Relaxed structures from a DFT study of the hcp Ru(0001) / 4 atomic planes of rock-salt TaC(001) / hcp Ru(0001) junction

They can include metastable forms and reference structures, such as a clean host or a free molecule. Learned potentials proposed many of the starting structures, and made any amorphous part.

The stack (C12Ru50Ta12), relaxed in r2SCAN under constraints:
74
Lattice="4.5729 0 0 -2.2864 6.7267 0 0 0 42" pbc="T T F"
Ru 3.045 0 6.5
Ru 0.758 1.345 6.5
Ru 3.045 2.691 6.5
Ru 0.758 4.036 6.5
Ru -1.528 5.381 6.5
Ru 0.004 0 8.648
Ru 2.29 1.345 8.648
Ru 0.004 2.691 8.648
Ru 2.29 4.036 8.648
Ru 0.004 5.381 8.648
Ru 3.032 0.009 10.782
Ru 0.755 1.364 10.789
Ru 3.042 2.694 10.793
Ru 0.755 4.021 10.793
Ru -1.539 5.368 10.78
Ru 0.009 0.014 12.862
Ru 0.004 5.36 12.888
Ru 2.271 1.376 12.967
Ru -0.015 2.694 12.994
Ru 2.269 4.01 12.983
Ru -1.534 5.417 14.936
Ru 0.764 6.712 14.909
Ru 0.699 1.251 15.158
Ru 0.691 4.131 15.216
Ru 2.952 2.682 15.32
C 0.189 0.392 17.224
C 0.213 4.815 17.282
Ta 2.419 0.404 17.363
Ta 0.191 2.607 17.414
C 2.537 2.609 17.37
Ta 2.444 4.808 17.385
Ta 0.184 0.347 19.519
C 2.475 0.361 19.541
Ta 0.192 4.866 19.529
C 0.191 2.605 19.585
Ta 2.487 2.605 19.55
C 2.475 4.854 19.559
C 0.191 0.368 21.726
Ta 2.487 0.367 21.762
Ta 0.185 2.625 21.792
C 2.475 2.613 21.77
C 0.187 4.846 21.754
Ta 2.477 4.833 21.783
Ta 0.191 0.366 23.897
C 2.537 0.365 23.942
Ta 2.423 2.57 23.946
Ta 0.152 4.894 23.93
C 2.495 4.884 24.039
C 0.193 2.58 24.077
Ru 2.953 0.319 25.992
Ru 0.698 1.756 26.142
Ru -1.594 5.6 26.107
Ru 3.049 3.022 26.4
Ru 0.756 4.319 26.381
Ru -0.014 0.311 28.319
Ru 2.271 1.628 28.343
Ru -0.016 5.721 28.332
Ru 0.009 2.989 28.445
Ru 2.293 4.369 28.43
Ru 3.042 0.311 30.519
Ru 0.755 1.641 30.522
Ru 3.033 2.995 30.531
Ru 0.748 4.361 30.532
Ru -1.531 5.71 30.52
Ru 0.004 0.311 32.664
Ru 2.291 1.656 32.664
Ru 0.004 3.001 32.664
Ru 2.291 4.347 32.664
Ru 0.004 5.692 32.664
Ru 3.045 0.311 34.812
Ru 0.759 1.656 34.812
Ru 3.045 3.001 34.812
Ru 0.759 4.347 34.812
Ru -1.528 5.692 34.812

The stack (C12Ru50Ta12), relaxed in r2SCAN under constraints:
74
Lattice="4.5729 0 0 -2.2864 6.7267 0 0 0 42" pbc="T T F"
Ru 3.045 0 6.5
Ru 0.758 1.345 6.5
Ru 3.045 2.691 6.5
Ru 0.758 4.036 6.5
Ru -1.528 5.381 6.5
Ru 0.004 0 8.648
Ru 2.29 1.345 8.648
Ru 0.004 2.691 8.648
Ru 2.29 4.036 8.648
Ru 0.004 5.381 8.648
Ru 3.043 0.012 10.794
Ru 0.757 1.335 10.795
Ru 3.04 2.672 10.781
Ru 0.745 4.038 10.782
Ru -1.533 5.402 10.781
Ru 2.298 4.038 12.836
Ru -0.003 2.656 12.935
Ru -0.003 5.418 12.937
Ru 4.56 0.015 12.995
Ru 2.273 1.332 12.995
Ru 0.779 4.036 14.89
Ru 3.021 2.773 15.025
Ru -1.553 5.3 15.03
Ru 0.685 1.403 15.295
Ru 0.684 6.673 15.295
C 2.471 4.043 17.122
C 0.265 1.783 17.344
C 0.265 6.302 17.346
Ta 2.499 1.781 17.399
Ta 0.13 4.045 17.351
Ta -2.074 6.304 17.399
Ta 0.223 1.817 19.535
Ta 2.497 4.042 19.519
Ta 0.222 6.269 19.536
C 2.501 1.803 19.564
C 0.219 4.043 19.553
C -2.072 6.284 19.565
C 0.215 1.803 21.741
C 0.214 6.284 21.742
Ta 2.509 1.817 21.769
Ta 0.21 4.044 21.787
C 2.505 4.044 21.753
Ta -2.064 6.268 21.771
Ta 0.213 1.784 23.907
Ta 0.212 6.307 23.908
C 2.552 1.785 23.959
Ta 2.417 4.041 23.956
C -2.022 6.304 23.963
C 0.184 4.043 24.183
Ru 2.969 1.421 26.01
Ru -1.603 6.689 26.013
Ru 0.731 2.793 26.277
Ru 0.733 5.32 26.282
Ru 3.063 4.056 26.417
Ru 2.271 0.034 28.311
Ru -0.016 1.351 28.311
Ru 2.281 2.675 28.37
Ru 2.281 5.436 28.372
Ru 0.01 4.056 28.47
Ru 0.755 0.031 30.512
Ru 3.041 1.355 30.512
Ru 0.751 2.691 30.526
Ru 3.029 4.056 30.525
Ru 0.752 5.421 30.526
Ru 2.288 0.019 32.659
Ru 0.002 1.364 32.659
Ru 2.288 2.709 32.659
Ru 0.002 4.055 32.659
Ru 2.288 5.4 32.659
Ru 0.756 0.019 34.807
Ru 3.043 1.364 34.807
Ru 0.756 2.709 34.807
Ru 3.043 4.055 34.807
Ru 0.756 5.4 34.807

The stack (C12Ru50Ta12), relaxed in r2SCAN under constraints:
74
Lattice="4.5729 0 0 -2.2864 6.7267 0 0 0 42" pbc="T T F"
Ru 3.045 0 6.5
Ru 0.758 1.345 6.5
Ru 3.045 2.691 6.5
Ru 0.758 4.036 6.5
Ru -1.528 5.381 6.5
Ru 0.004 0 8.648
Ru 2.29 1.345 8.648
Ru 0.004 2.691 8.648
Ru 2.29 4.036 8.648
Ru 0.004 5.381 8.648
Ru 3.04 0.019 10.783
Ru 0.756 1.358 10.793
Ru 3.042 2.681 10.794
Ru 0.754 4.02 10.783
Ru -1.54 5.383 10.782
Ru 0.015 5.383 12.844
Ru -0.004 0.033 12.939
Ru 2.282 4.005 12.939
Ru 2.273 1.357 12.986
Ru -0.014 2.681 12.987
Ru -1.509 5.382 14.9
Ru 0.732 4.116 15.036
Ru 0.731 6.65 15.037
Ru 0.668 1.304 15.263
Ru 2.955 2.735 15.263
C 0.089 5.383 17.062
C 0.184 0.918 17.317
C 2.471 3.121 17.317
Ta 2.329 5.384 17.336
Ta 2.414 0.925 17.388
Ta 0.128 3.115 17.389
Ta 0.138 0.885 19.517
Ta 2.424 3.155 19.517
Ta 0.117 5.383 19.485
C 2.419 5.383 19.517
C 2.414 0.899 19.555
C 0.128 3.141 19.555
C 0.129 0.904 21.741
C 2.415 3.136 21.741
C 0.132 5.383 21.697
Ta 2.429 5.383 21.735
Ta 2.414 0.913 21.762
Ta 0.128 3.126 21.762
Ta 0.086 0.856 23.918
Ta 2.371 3.185 23.918
Ta 0.13 5.383 23.874
C 2.476 5.383 23.913
C 2.43 0.867 24.029
C 0.143 3.173 24.031
Ru -1.692 5.387 25.966
Ru 2.909 0.105 26.097
Ru 0.623 3.943 26.099
Ru 0.684 1.374 26.373
Ru 2.972 2.673 26.374
Ru 2.195 4.07 28.317
Ru -0.088 5.386 28.295
Ru 2.195 6.703 28.316
Ru 2.219 1.333 28.418
Ru -0.067 2.714 28.42
Ru 0.672 1.34 30.511
Ru 2.959 2.707 30.51
Ru 0.681 4.058 30.501
Ru -1.605 5.387 30.498
Ru 0.68 6.715 30.5
Ru 4.502 0.004 32.644
Ru 2.216 1.349 32.644
Ru -0.071 2.695 32.644
Ru 2.216 4.04 32.644
Ru -0.071 5.385 32.644
Ru 2.97 0.004 34.792
Ru 0.684 1.349 34.792
Ru 2.97 2.695 34.792
Ru 0.684 4.04 34.792
Ru -1.603 5.385 34.792

The stack (C12Ru49Ta12), relaxed in r2SCAN under constraints:
73
Lattice="4.5729 0 0 -2.2864 6.7267 0 0 0 42" pbc="T T F"
Ru 3.045 0 6.5
Ru 0.758 1.345 6.5
Ru 3.045 2.691 6.5
Ru 0.758 4.036 6.5
Ru -1.528 5.381 6.5
Ru 0.004 0 8.648
Ru 2.29 1.345 8.648
Ru 0.004 2.691 8.648
Ru 2.29 4.036 8.648
Ru 0.004 5.381 8.648
Ru 3.041 0.018 10.782
Ru 0.757 1.355 10.797
Ru 3.043 2.684 10.796
Ru 0.754 4.02 10.782
Ru -1.539 5.383 10.776
Ru -0.042 5.382 12.836
Ru 2.319 4.061 12.899
Ru -2.253 6.705 12.899
Ru 2.284 1.364 13.019
Ru -0.002 2.676 13.018
Ru 0.777 4.204 14.976
Ru 0.776 6.563 14.974
Ru 0.744 1.171 15.178
Ru 3.03 2.869 15.179
Ta -1.798 5.383 17.047
C 0.511 5.382 16.958
C 0.538 0.901 17.207
C 2.825 3.136 17.208
Ta 2.769 0.934 17.251
Ta 0.482 3.103 17.252
C -1.791 5.382 19.28
Ta 0.512 5.381 19.307
Ta 0.503 0.871 19.363
C 2.789 0.893 19.4
C 0.503 3.144 19.4
Ta 2.789 3.166 19.363
C 0.5 5.382 21.529
C 0.497 0.903 21.582
Ta 2.782 0.908 21.596
Ta 0.495 3.128 21.597
C 2.783 3.135 21.583
Ta -1.777 5.382 21.57
C -1.734 5.382 23.74
Ta 0.495 5.382 23.707
Ta 0.452 0.858 23.752
Ta 2.735 3.18 23.754
C 2.794 0.866 23.866
C 0.505 3.17 23.872
Ru -1.352 5.39 25.789
Ru 3.248 0.11 25.939
Ru 0.961 3.946 25.946
Ru 1.019 1.379 26.217
Ru 3.307 2.679 26.219
Ru 0.245 5.391 28.132
Ru 2.529 4.075 28.159
Ru -2.044 6.707 28.158
Ru 2.553 1.336 28.261
Ru 0.267 2.718 28.264
Ru 1.014 4.063 30.344
Ru -1.271 5.391 30.339
Ru 1.014 6.719 30.343
Ru 1.005 1.343 30.353
Ru 3.292 2.711 30.352
Ru 0.263 0.008 32.486
Ru 2.549 1.354 32.486
Ru 0.263 2.699 32.486
Ru 2.549 4.044 32.486
Ru 0.263 5.39 32.486
Ru 3.304 0.008 34.634
Ru 1.017 1.354 34.634
Ru 3.304 2.699 34.634
Ru 1.017 4.044 34.634
Ru -1.269 5.39 34.634

The stack (C12Ru49Ta12), relaxed in r2SCAN under constraints:
73
Lattice="4.5729 0 0 -2.2864 6.7267 0 0 0 42" pbc="T T F"
Ru 3.045 0 6.5
Ru 0.758 1.345 6.5
Ru 3.045 2.691 6.5
Ru 0.758 4.036 6.5
Ru -1.528 5.381 6.5
Ru 0.004 0 8.648
Ru 2.29 1.345 8.648
Ru 0.004 2.691 8.648
Ru 2.29 4.036 8.648
Ru 0.004 5.381 8.648
Ru 3.033 0.012 10.783
Ru 0.755 1.364 10.79
Ru 3.042 2.693 10.796
Ru 0.755 4.02 10.792
Ru -1.54 5.37 10.781
Ru 0.008 0.019 12.868
Ru 0.006 5.362 12.875
Ru 2.27 1.376 12.974
Ru -0.014 2.692 13.004
Ru 2.269 4.008 12.978
Ru -1.528 5.408 14.919
Ru 0.762 6.707 14.912
Ru 0.704 1.246 15.184
Ru 0.702 4.138 15.202
Ru 2.963 2.689 15.347
C 0.253 0.456 17.261
C 0.258 4.879 17.275
Ta 2.483 0.467 17.381
Ta 0.244 2.669 17.428
C 2.587 2.669 17.396
Ta 2.49 4.872 17.386
Ta 0.243 0.415 19.54
Ta 0.244 4.921 19.54
C 2.532 0.421 19.553
C 0.249 2.668 19.607
Ta 2.545 2.668 19.566
C 2.532 4.916 19.554
C 0.252 0.431 21.736
C 0.251 4.906 21.737
Ta 2.538 0.452 21.773
Ta 0.26 2.668 21.829
Ta 2.538 4.884 21.773
C 2.531 2.669 21.856
Ta 0.231 0.389 23.884
C 2.574 0.422 23.928
Ta 0.231 4.947 23.885
C 2.573 4.914 23.929
Ta 2.524 2.67 24.09
C 0.259 2.668 24.178
Ru 2.777 0.156 25.957
Ru 2.776 5.183 25.958
Ru 0.523 1.491 26.16
Ru 0.522 3.849 26.162
Ru -0.257 5.377 28.117
Ru 2.03 6.689 28.117
Ru 2.065 1.347 28.237
Ru 2.065 3.991 28.237
Ru -0.297 2.669 28.3
Ru -1.785 5.368 30.338
Ru 0.502 6.698 30.338
Ru 0.499 1.307 30.353
Ru 2.779 2.67 30.359
Ru 0.499 4.032 30.353
Ru 2.035 1.323 32.486
Ru -0.251 2.668 32.486
Ru 2.035 4.013 32.486
Ru -0.251 5.359 32.486
Ru 2.035 6.704 32.486
Ru 0.503 1.323 34.634
Ru 2.79 2.668 34.634
Ru 0.503 4.013 34.634
Ru -1.783 5.359 34.634
Ru 0.503 6.704 34.634

The stack (C12Ru48Ta12), relaxed in r2SCAN under constraints:
72
Lattice="4.5729 0 0 -2.2864 6.7267 0 0 0 42" pbc="T T F"
Ru 3.045 0 6.5
Ru 0.758 1.345 6.5
Ru 3.045 2.691 6.5
Ru 0.758 4.036 6.5
Ru -1.528 5.381 6.5
Ru 0.004 0 8.648
Ru 2.29 1.345 8.648
Ru 0.004 2.691 8.648
Ru 2.29 4.036 8.648
Ru 0.004 5.381 8.648
Ru 3.04 0.018 10.782
Ru 0.756 1.355 10.798
Ru 3.043 2.683 10.796
Ru 0.753 4.02 10.782
Ru -1.54 5.384 10.775
Ru -0.043 5.384 12.833
Ru 2.319 4.06 12.897
Ru -2.254 6.705 12.9
Ru 2.282 1.364 13.021
Ru -0.002 2.675 13.018
Ru 0.78 4.208 14.969
Ru 0.775 6.564 14.976
Ru 0.746 1.163 15.191
Ru 3.035 2.874 15.177
C 0.535 5.386 16.96
Ta -1.774 5.385 17.053
C 0.561 0.903 17.222
Ta 0.508 3.107 17.247
C 2.846 3.14 17.203
Ta 2.795 0.939 17.258
C -1.764 5.387 19.279
Ta 0.537 5.393 19.313
Ta 0.529 0.879 19.369
C 2.816 0.899 19.414
C 0.528 3.148 19.386
Ta 2.813 3.162 19.362
C 0.53 5.39 21.523
Ta 2.824 0.896 21.624
Ta 0.527 3.127 21.576
C 2.815 3.141 21.551
Ta -1.757 5.411 21.569
C 0.523 0.903 21.658
C 0.559 3.15 23.734
Ta 2.794 3.182 23.69
C -1.725 5.386 23.715
Ta 0.508 5.351 23.679
Ta 0.513 0.907 23.884
C 2.821 0.904 23.978
Ru -1.536 5.128 25.746
Ru 0.753 3.418 25.76
Ru 3.071 2.084 25.968
Ru 0.782 6.454 25.96
Ru 2.289 3.616 27.918
Ru 0.001 4.927 27.915
Ru 0.039 2.23 28.039
Ru 2.324 6.312 28.036
Ru 2.249 0.906 28.102
Ru 0.762 3.607 30.139
Ru -1.525 4.936 30.138
Ru 0.752 0.907 30.16
Ru 3.045 2.27 30.154
Ru 0.759 6.272 30.153
Ru 2.296 0.907 32.287
Ru 0.009 2.252 32.287
Ru 2.296 3.597 32.287
Ru 0.009 4.943 32.287
Ru 2.296 6.288 32.287
Ru 0.764 0.907 34.435
Ru 3.05 2.252 34.435
Ru 0.764 3.597 34.435
Ru -1.523 4.943 34.435
Ru 0.764 6.288 34.435

One of the parted halves (C12Ru25Ta12), relaxed in r2SCAN with the first 10 atoms held:
49
Lattice="4.5729 0 0 -2.2864 6.7267 0 0 0 42" pbc="T T F"
Ru 3.045 0 6.5
Ru 0.758 1.345 6.5
Ru 3.045 2.691 6.5
Ru 0.758 4.036 6.5
Ru -1.528 5.381 6.5
Ru 0.004 0 8.648
Ru 2.29 1.345 8.648
Ru 0.004 2.691 8.648
Ru 2.29 4.036 8.648
Ru 0.004 5.381 8.648
Ru 3.048 0.015 10.799
Ru 0.761 1.333 10.8
Ru 3.04 2.67 10.78
Ru 0.745 4.038 10.783
Ru -1.532 5.405 10.781
Ru 2.295 4.039 12.825
Ru -0.002 2.652 12.923
Ru -0.002 5.424 12.927
Ru 4.563 0.021 13.024
Ru 2.276 1.326 13.022
Ru 0.79 4.037 14.862
Ru 3.044 2.78 15.019
Ru -1.529 5.295 15.027
Ru 0.73 1.429 15.327
Ru 0.729 6.651 15.329
C 2.743 4.05 17.251
C 0.494 1.795 17.418
Ta 2.742 1.792 17.419
Ta 0.4 4.053 17.372
Ta -1.83 6.305 17.42
C 0.494 6.303 17.421
Ta 0.475 1.816 19.629
C 2.756 1.814 19.589
Ta 2.752 4.05 19.635
C 0.468 4.05 19.566
C -1.817 6.288 19.59
Ta 0.475 6.285 19.632
C 0.468 1.811 21.839
Ta 2.755 1.802 21.799
Ta 0.474 4.051 21.798
C 2.754 4.05 21.83
Ta -1.818 6.299 21.8
C 0.468 6.291 21.84
Ta 0.47 1.809 23.908
Ta 2.758 4.05 23.899
Ta 0.471 6.292 23.908
C 2.76 1.81 24.088
C 0.474 4.05 24.086
C -1.813 6.291 24.088

One of the parted halves (Ru25), relaxed in r2SCAN with the first 10 atoms held:
25
Lattice="4.5729 0 0 -2.2864 6.7267 0 0 0 42" pbc="T T F"
Ru 2.288 0.019 32.659
Ru 0.002 1.364 32.659
Ru 2.288 2.709 32.659
Ru 0.002 4.055 32.659
Ru 2.288 5.4 32.659
Ru 0.756 0.019 34.807
Ru 3.043 1.364 34.807
Ru 0.756 2.709 34.807
Ru 3.043 4.055 34.807
Ru 0.756 5.4 34.807
Ru 0.751 0.02 26.277
Ru 3.036 1.366 26.277
Ru 0.75 2.711 26.277
Ru 3.037 4.057 26.277
Ru 0.75 5.401 26.277
Ru 2.286 0.019 28.349
Ru 0 1.364 28.35
Ru 2.286 2.709 28.35
Ru 0 4.054 28.35
Ru 2.287 5.4 28.35
Ru 0.756 0.02 30.512
Ru 3.042 1.366 30.512
Ru 0.756 2.711 30.512
Ru 3.042 4.056 30.512
Ru 0.755 5.402 30.512
